Relaxed structures: amorphous Ge22Ag15S63

A learned potential made each cell by melting and quenching, and DFT then relaxed it at 0 K.

A cell of the glass, with its volume free (Ag16Ge23S66), relaxed in r2SCAN+rVV10:
105
Lattice="13.4975 0 0 0 13.4975 0 0 0 13.4975" pbc="T T T"
S 10.549 0.473 0.09
S 4.829 2.581 0.362
S 1.718 11.203 0.898
S 12.222 5.303 1.01
S 8.232 3.227 1.059
S 2.147 6.51 1.399
Ag 1.917 8.878 1.377
Ge 8.93 1.146 1.479
Ag 9.382 9.79 1.624
S 7.295 13.174 1.834
Ag 3.796 12.516 1.891
S 11.359 3.733 2.001
S 6.192 8.12 2.006
S 11.701 11.174 2.047
Ge 11.486 13.391 2.024
S 9.409 4.175 2.462
Ge 0.413 5.72 2.482
Ge 0.355 11.745 2.483
Ag 8.154 6.629 2.551
S 0.005 0.45 2.71
S 10.427 7.778 2.753
S 6.986 9.898 2.797
Ag 5.411 1.259 2.884
S 5.102 4.682 2.964
Ag 4.028 7.019 3.074
S 10.12 1.026 3.373
S 0.74 3.91 3.629
S 3.041 0.683 3.691
Ag 3.213 3.31 3.816
S 13.478 7.815 3.771
S 1.289 10.926 4.314
S 7.202 2.437 4.474
Ge 6.382 4.565 4.726
Ge 11.323 8.103 4.7
S 7.686 9.517 4.69
S 5.084 11.805 4.691
S 7.932 6.051 5.04
Ag 12.366 3.275 5.076
S 3.608 8.304 5.155
S 11.129 10.281 5.364
Ge 1.489 7.833 5.514
S 8.734 12.99 5.562
Ge 3.769 13.357 5.636
Ge 13.25 10.819 5.903
Ag 9.749 4.746 6.026
Ge 6.411 10.73 6.131
Ge 8.45 1.666 6.212
S 1.707 5.803 6.297
S 10.552 2.533 6.565
Ge 2.969 3.174 6.567
S 5.251 4.732 6.641
S 11.02 6.94 6.573
S 12.605 12.732 6.828
S 4.659 1.437 6.868
S 0.76 2.175 7.107
Ge 3.916 6.724 7.128
S 0.579 9.155 7.14
S 2.561 12.198 7.135
S 7.874 12.064 7.209
Ag 12.923 5.535 7.285
S 5.779 9.148 7.599
Ge 0.963 0.13 7.808
Ag 10.552 11.348 7.784
Ag 7.299 4.438 8.051
S 7.667 1.916 8.235
Ag 11.47 8.371 8.636
Ag 5.659 0.112 8.725
S 3.34 3.996 8.793
Ag 10.051 2.751 9.038
S 2.028 7.199 9.444
S 8.665 6 9.53
S 9.179 9.48 9.456
S 13.058 4.555 9.638
Ge 5.426 10.001 9.675
S 10.139 12.752 9.831
S 3.18 10.361 9.941
Ge 1.807 5.003 9.959
S 1.053 13.199 10.025
S 6.515 11.793 10.105
S 12.898 9.857 10.181
S 12.139 6.216 10.649
Ge 8.168 7.902 10.645
S 6.37 3.91 10.844
S 12.919 0.551 10.941
S 4.065 1.232 10.873
S 5.937 8.173 10.997
Ge 0.994 8.368 11.021
Ge 9.883 11.021 11.032
Ge 8.48 4.563 11.336
S 10.163 3.257 11.397
S 2.655 9.695 11.816
Ge 5.859 2.043 11.926
S 0.029 2.235 11.935
S 11.807 10.171 11.943
S 7.662 0.77 11.979
S 2.524 4.696 12.059
S 13.281 6.854 12.194
Ge 3.062 2.534 12.432
S 9.281 7.548 12.57
S 8.558 10.847 12.908
S 8.044 5.993 13.085
Ge 6.957 12.49 13.177
Ag 5.768 9.245 13.328
S 4.955 11.671 13.317
S 1.313 1.615 13.438

A cell of the glass, with its volume free (Ag14Ge22S62), relaxed in r2SCAN+rVV10:
98
Lattice="13.1487 0 0 0 13.1487 0 0 0 13.1487" pbc="T T T"
Ag 9.188 12.735 0.001
S 9.698 10.056 0.132
S 3.066 6.931 0.377
S 8.241 8.631 0.352
S 12.044 3.045 0.501
S 8.5 2.474 1.027
Ge 10.106 4.112 0.964
Ge 1.602 0.895 1.086
S 6.661 12.37 1.071
Ge 4.724 11.384 1.15
S 0.028 12.287 1.411
Ag 11.738 7.132 1.562
S 11.087 9.591 1.566
S 6.275 6.246 1.732
Ge 5.58 4.096 1.751
S 1.194 9.124 1.844
Ge 3.26 8.286 2.167
S 3.324 12.807 2.183
S 3.512 3.645 2.522
S 5.04 9.568 2.464
S 7.27 2.844 2.609
S 10.04 12.847 2.663
S 10.268 5.5 2.8
Ag 5.871 0.569 2.976
S 0.627 5.493 3.135
Ge 0.779 11.02 3.11
S 11.545 2.353 3.338
Ge 10.476 10.742 3.413
Ge 11.97 4.437 3.96
S 8.78 0.401 4.137
S 3.513 7.378 4.205
S 8.54 10.221 4.278
S 2.491 11.402 4.543
S 1.349 1.721 4.622
Ge 3.323 2.81 4.625
S 12.311 10.56 4.632
Ge 1.905 6.025 4.933
S 6.759 7.378 4.938
Ge 10.116 2.004 5.046
S 4.972 1.443 5.128
S 8.994 3.784 5.64
Ge 8.671 8.399 5.597
Ag 6.794 2.862 5.748
S 10.609 7.451 5.752
S 5.297 10.774 5.764
S 3.037 4.472 6.109
S 12.382 4.486 6.172
Ge 0.099 2.357 6.437
S 1.812 10.841 6.417
Ge 5.943 8.754 6.498
S 11.432 1.049 6.567
S 0.869 7.155 6.593
Ge 2.331 8.75 7.159
Ag 11.376 9.231 7.286
Ag 9.756 5.654 7.41
S 7.849 8.98 7.625
Ge 5.535 11.981 7.634
S 7.639 12.836 7.606
S 4.311 7.857 7.729
S 5.986 4.478 7.845
Ag 4.992 2.278 8.113
S 3.874 0.162 8.177
S 11.652 11.496 8.156
Ag 0.784 12.667 8.343
S 1.061 2.1 8.378
S 8.688 2.807 8.708
S 7.712 4.623 8.996
Ag 4.176 4.762 9.343
S 1.765 9.207 9.36
S 10.012 7.196 9.549
S 12.95 8.425 9.563
S 5.755 10.803 9.59
Ge 7.626 12.09 9.705
Ag 12.399 1.41 10
S 11.882 4.151 10.152
Ge 11.137 11.314 10.254
S 2.178 5.371 10.399
S 9.01 10.522 10.369
S 9.009 1.886 10.47
S 1.658 12.103 10.771
Ag 3.082 7.765 10.9
Ge 3.987 12.627 10.911
S 5.635 7.144 11.037
Ag 8.103 7.772 11.042
S 7.414 0.698 11.137
Ge 10.799 5.904 11.08
S 12.236 9.459 11.16
S 11.371 12.982 11.646
S 1.813 0.778 11.769
S 2.013 4.047 11.997
Ge 12.996 4.317 12.091
S 12.554 6.52 12.428
S 3.937 10.512 12.428
S 9.153 5.265 12.451
Ag 6.205 9.501 12.454
S 5.23 3.941 12.695
Ag 1.001 10.502 12.743
Ge 5.158 6.186 12.938

A cell of the glass, with its volume free (Ag16Ge22S64), relaxed in r2SCAN+rVV10:
102
Lattice="13.3349 0 0 0 13.3349 0 0 0 13.3349" pbc="T T T"
Ge 1.099 8.166 0.136
S 2.532 9.922 0.297
S 6.286 10.462 0.666
S 12.398 4.96 0.794
Ge 6.321 1.384 0.972
S 4.373 2.611 1.045
S 6.352 5.319 1.139
S 9.834 7.186 1.105
Ge 11.646 8.46 1.056
S 11.083 10.654 1.426
Ag 8.556 10.818 1.409
S 1.097 13.003 1.623
S 8.156 2.49 1.706
Ge 6.179 7.492 1.687
Ge 9.815 1.005 2.114
S 0.146 7.814 2.178
S 5.845 12.969 2.392
Ag 3.321 0.66 2.541
Ge 4.922 4.198 2.544
Ge 8.386 7.798 2.692
S 3.144 5.547 2.906
S 0.859 11.318 2.941
Ag 12.447 4.434 3.127
S 11.186 2.093 3.374
Ge 4.404 7.339 3.416
S 8.94 12.598 3.355
S 1.443 2.224 3.817
Ag 9.613 4.033 3.788
S 7.135 0.013 3.979
S 3.202 9.122 4.026
S 8.888 9.43 4.108
S 8.285 6.104 4.215
S 12.884 12.27 4.168
S 5.875 3.339 4.277
Ag 4.518 1.471 5.044
Ge 1.05 0.355 5.073
S 13.275 5.018 5.352
S 5.485 7.05 5.408
S 3.029 12.861 5.459
Ge 9.176 7.762 5.602
Ge 1.054 3.216 5.799
S 8.974 2.552 5.982
Ge 4.152 8.733 6.023
S 11.124 7.076 6.08
Ag 10.823 4.578 6.311
Ag 5.703 4.659 6.431
Ag 0.542 7.15 6.475
Ag 10.731 0.832 6.599
S 12.751 9.656 6.596
S 13.245 1.442 6.705
S 5.357 10.501 6.652
S 1.053 10.889 6.898
S 2.958 3.412 6.993
Ag 7.842 13.225 6.997
S 5.607 0.872 7.337
S 9.886 11.828 7.251
S 2.764 7.763 7.477
S 8.586 8.601 7.627
S 7.948 5.423 7.836
Ge 8.394 3.147 8.035
S 5.963 2.732 8.176
Ge 6.688 9.576 8.214
Ag 3.459 12.993 8.26
Ge 1.949 9.621 8.535
S 12.033 9.604 8.508
S 10.769 3.427 8.599
Ge 2.104 2.997 9.049
S 0.726 4.781 8.993
S 5.571 7.955 9.303
S 0.167 8.461 9.381
Ge 9.342 11.885 9.393
S 1.356 0.916 9.502
S 8.133 1.53 9.643
S 7.119 11.337 9.604
Ge 7.146 6.35 9.727
S 10.444 6.933 9.771
S 3.272 10.741 9.786
S 9.882 0.595 10.159
Ge 10.964 4.804 10.307
S 3.522 3.072 10.767
S 6.023 4.861 10.828
S 13.169 4.866 10.833
S 8.81 7.304 10.918
S 9.918 10.65 11.31
Ag 3.942 8.748 11.382
Ge 2.274 1.385 11.569
Ag 7.625 3.127 11.697
S 13.217 11.85 11.666
S 6.473 0.841 12.232
S 9.833 4.35 12.232
S 3.446 12.912 12.237
S 2.331 6.729 12.322
Ag 7.534 11.888 12.266
S 12.504 8.407 12.36
Ag 4.587 5.878 12.57
Ge 11.265 11.759 12.777
S 6.104 8.589 13.063
Ge 1.638 11.91 13.065
S 1.018 2 13.194
Ag 1.454 4.493 13.17
S 10.237 0.353 13.296
S 11.358 3.404 13.265

A cell of the glass, with its volume free (Ag14Ge22S62), relaxed in r2SCAN+rVV10:
98
Lattice="13.1921 0 0 0 13.1921 0 0 0 13.1921" pbc="T T T"
S 6.645 5.648 0.021
S 8.063 2.499 0.122
S 4.907 12.902 0.759
Ag 7.291 9.388 0.997
S 6.853 12.264 1.01
S 11.473 1.741 1.093
S 1.842 2.041 1.058
Ge 4.813 5.004 1.105
Ge 3.737 9.777 1.115
S 9.784 9.854 1.186
Ge 0.193 0.536 1.463
S 1.506 9.581 1.641
S 5.336 2.943 1.837
S 1.21 7.554 1.83
Ag 9.123 2.575 2.341
S 5.361 9.714 2.517
S 1.777 3.264 2.719
S 4.462 6.392 2.911
S 10.807 6.591 2.887
Ge 10.084 8.762 2.967
S 0.156 12.474 3.171
Ge 3.8 2.615 3.431
S 7.701 4.659 3.647
S 8.575 0.241 3.895
S 3.962 0.449 3.918
S 10.942 3.011 4.007
Ag 2.239 6.011 4.001
S 8.133 11.42 4.092
S 8.167 8.271 4.188
Ge 9.14 6.278 4.287
Ag 11.6 0.512 4.411
Ge 5.774 5.445 4.485
S 11.425 9.7 4.567
S 3.45 10.571 4.635
S 4.514 3.738 5.303
Ag 5.673 11.421 5.333
S 0.823 1.729 5.493
S 0.369 5.532 5.464
Ge 9.762 10.712 5.588
Ge 2.593 0.362 5.719
S 2.003 11.388 5.896
Ge 10.445 3.616 6.018
Ag 4.495 8.843 6.033
Ge 8.558 0.547 6.149
S 9.946 5.829 6.348
S 5.867 6.732 6.268
Ag 5.765 1.893 6.39
Ge 0.745 3.741 6.643
S 10.517 12.612 6.588
S 8.596 2.664 6.87
S 6.786 12.881 7.042
S 8.594 9.539 7.182
Ag 12.784 0.527 7.515
Ag 3.899 5.608 7.496
S 2.391 7.772 7.521
S 3.642 0.925 7.594
S 11.949 3.135 7.602
Ag 7.78 6.008 7.667
Ag 0.008 6.79 7.799
S 12.138 9.172 8.093
S 2.118 4.082 8.356
S 4.9 10.101 8.539
Ag 3.097 11.75 8.49
S 8.902 10.619 8.903
Ge 1.918 1.805 9.042
S 6.093 2.857 9.138
Ge 3.473 8.583 9.241
S 0.713 12.279 9.183
S 11.384 5.695 9.524
Ge 10.541 9.287 9.699
Ge 0.209 10.222 9.704
S 7.649 1.522 9.777
S 4.565 6.644 9.978
S 8.032 5.748 10.115
Ge 9.863 7.062 10.539
Ag 6.305 10.832 10.478
S 11.395 2.005 10.638
S 4.834 3.238 10.669
S 3.426 1.751 10.832
S 2.025 9.41 10.779
S 6.575 0.178 10.902
S 13.184 2.945 11.052
Ag 9.061 3.59 11.259
S 0.723 6.768 11.326
Ge 6.351 6.95 11.335
S 11.824 10.083 11.326
Ge 12.485 5.052 11.398
S 7.306 8.871 11.693
S 9.694 12.445 12.019
Ge 11.426 0.583 12.408
S 0.201 12.772 12.584
Ge 7.907 0.413 12.745
S 10.268 6.966 12.763
S 3.932 11.523 12.809
S 10.831 4.986 12.926
S 3.96 8.065 12.852
S 2.967 4.767 13.088
Ge 2.142 6.824 13.078

A cell of the glass, with its volume free (Ag16Ge22S64), relaxed in r2SCAN+rVV10:
102
Lattice="13.2935 0 0 0 13.2935 0 0 0 13.2935" pbc="T T T"
Ge 10.801 4.371 0.115
S 4.678 6.283 0.125
Ag 12.439 1.466 0.225
S 11.736 6.434 0.231
Ag 5.023 10.178 0.233
S 2.719 0.051 0.431
S 7.282 9.198 0.621
S 2.713 9.526 0.679
Ag 2.607 4.849 0.92
S 10.104 7.511 0.932
Ag 1.109 11.257 1.383
S 12.385 12.626 1.433
S 0.635 3.128 1.528
S 6.023 5.796 1.617
Ge 2.331 1.739 1.987
S 7.469 2.249 2.04
S 4.15 2.891 2.123
Ag 0.128 6.405 2.066
Ge 6.69 7.868 2.228
S 10.788 3.561 2.284
S 8.976 11.967 2.278
Ge 3.029 8.672 2.69
Ge 7.45 0.162 2.807
S 5.477 12.34 2.789
S 2.396 6.585 2.906
S 9.196 4.606 3.067
Ge 9.95 6.746 3.067
Ge 10.99 12.538 3.179
S 5.121 8.867 3.545
S 1.786 0.405 3.695
Ag 12.869 3.666 3.84
S 8.211 7.821 3.913
Ag 3.687 4.686 4.026
S 1.871 10.13 3.963
S 11.873 6.835 4.084
S 11.641 10.644 4.172
Ag 5.505 2.484 4.327
S 10.943 1.027 4.514
S 6.052 4.882 4.939
S 7.29 0.741 5.012
Ge 5.793 12.314 5.003
S 1.591 3.913 5.223
Ge 1.995 1.788 5.434
S 7.059 10.588 5.689
Ag 5.355 7.966 5.897
S 11.673 3.906 6.091
Ge 2.005 9.582 6.143
Ag 11.431 7.807 6.235
S 4.075 1.556 6.344
Ge 11.832 11.42 6.277
S 1.317 7.385 6.356
S 4.107 12.781 6.443
S 3.07 6.425 6.462
Ge 10.129 0.049 6.558
S 0.672 0.831 6.945
Ge 6.148 4.721 7.099
S 3.95 9.804 7.072
S 8.608 6.704 7.159
S 10.413 9.799 7.179
S 0.579 10.876 7.252
Ge 12.534 2.425 7.511
S 7.362 11.392 7.593
S 7.77 3.315 7.768
S 6.648 6.859 7.785
Ag 11.933 5.491 7.995
S 4.263 4.167 8.299
S 10.888 1.311 8.425
S 3.436 6.011 8.538
S 0.569 3.936 8.768
S 7.427 9.822 8.868
Ge 9.639 5.721 8.952
S 12.625 7.687 8.957
S 10.593 10.558 9.115
Ag 4.035 11.257 9.121
S 8.156 4.104 9.619
Ag 1.168 11.171 9.858
S 7.541 13.285 9.942
Ag 4.629 7.736 10.082
S 3.883 0.201 10.221
Ge 11.066 8.713 10.27
S 2.434 9.053 10.325
S 5.924 9.905 10.276
S 0.359 0.063 10.711
S 9.428 7.281 10.722
Ge 0.675 7.896 10.785
Ge 0.557 3.991 10.991
Ge 5.834 0.509 11.283
S 5.634 5.984 11.61
Ge 2.181 0.792 11.696
S 2.437 3.021 11.736
S 11.828 3.214 11.697
S 1.263 5.97 11.827
Ag 7.21 7.917 11.766
Ge 8.417 12.51 11.877
S 5.971 2.614 11.959
S 12.502 9.156 11.961
S 9.812 10.902 12.091
Ag 11.984 12.156 12.14
S 9.513 1.043 12.63
S 8.66 4.568 12.827
S 6.396 12.437 12.976
Ge 7.887 2.462 13.139

A cell of the glass, with its volume free (Ag14Ge22S62), relaxed in r2SCAN+rVV10:
98
Lattice="13.1813 0 0 0 13.1813 0 0 0 13.1813" pbc="T T T"
S 0.8 4.196 0.012
S 9.522 8.773 0.534
Ag 7.952 5.142 0.695
Ge 2.366 5.574 0.844
S 9.875 6.734 1.042
S 2.504 11.424 1.059
S 4.195 4.34 1.225
S 10.56 3.674 1.277
S 4.364 10.593 1.308
S 13.153 0.973 1.435
Ag 13.125 8.308 1.376
Ge 12.645 3.204 1.523
S 4.524 1.044 1.629
S 5.605 5.807 1.611
Ge 6.717 1.734 1.794
S 1.97 7.21 2.196
S 9.687 9.862 2.187
S 7.537 12.843 2.206
S 6.584 9.224 2.416
Ge 5.391 12.297 2.372
Ag 4.395 7.883 2.598
Ag 2.116 0.295 2.741
S 11.756 9.958 2.706
Ag 7.169 5.348 3.57
S 13.113 3.71 3.659
S 6.808 2.859 3.8
Ag 10.077 3.772 3.775
S 9.935 1.112 3.859
S 1.768 9.921 3.863
S 1.861 3.054 4.004
S 8.506 7.293 4.343
S 2.986 4.699 4.412
Ge 7.171 9.199 4.473
S 4.748 12.074 4.474
S 11.696 9.24 4.659
Ge 8.142 1.405 5.035
Ag 12.032 0.799 5.061
S 1.324 0.195 5.151
S 4.343 7.542 5.341
S 8.219 10.954 5.393
Ge 2.34 8.579 5.546
Ge 1.019 11.263 5.501
Ge 6.631 12.589 5.54
S 0.874 6.86 5.723
S 11.966 10.889 5.814
S 10.592 5.038 5.96
S 5.585 8.999 6.075
S 2.192 5.374 6.232
Ge 8.965 6.567 6.429
S 3.668 2.259 6.627
S 8.254 2.301 7.052
S 2.276 10.189 7.111
S 4.903 3.804 7.169
S 12.028 2.067 7.302
Ag 0.914 3.401 7.332
S 7.221 5.613 7.254
S 9.482 8.553 7.33
Ge 10.208 3.324 7.465
S 5.628 12.204 7.583
Ge 4.26 0.663 8.127
Ag 6.395 7.673 8.323
S 12.145 7.433 8.372
S 2.145 0.029 8.765
S 3.956 7.431 8.919
Ag 10.846 0.845 9.361
Ge 4.501 3.625 9.391
Ge 10.312 8.27 9.399
S 6.958 9.861 9.4
S 8.556 0.036 9.493
S 0.197 6.203 9.462
S 2.235 3.676 9.644
S 9.824 3.723 9.589
Ag 2.527 9.475 9.616
Ag 7.885 5.406 9.695
S 5.333 1.626 9.825
S 10.626 10.379 10.075
Ge 1.731 1.594 10.319
Ge 8.571 11.227 10.348
Ag 12.027 4.394 10.603
S 4 11.215 10.723
Ge 0.939 7.944 10.839
S 12.711 1.817 10.852
S 5.629 4.862 10.894
Ge 4.501 6.841 10.915
S 9.178 7.169 10.928
Ge 5.913 10.064 11.36
S 0.404 11.714 11.654
Ag 8.727 1.258 11.774
S 2.502 6.316 11.827
S 2.839 1.237 12.199
Ge 11.017 6.152 12.235
S 12.351 8.134 12.225
Ge 2.512 12.224 12.153
S 5.635 8.096 12.376
S 7.491 11.227 12.373
Ge 12.401 0.254 12.584
S 10.397 12.831 12.847
S 7.331 2.772 13.169
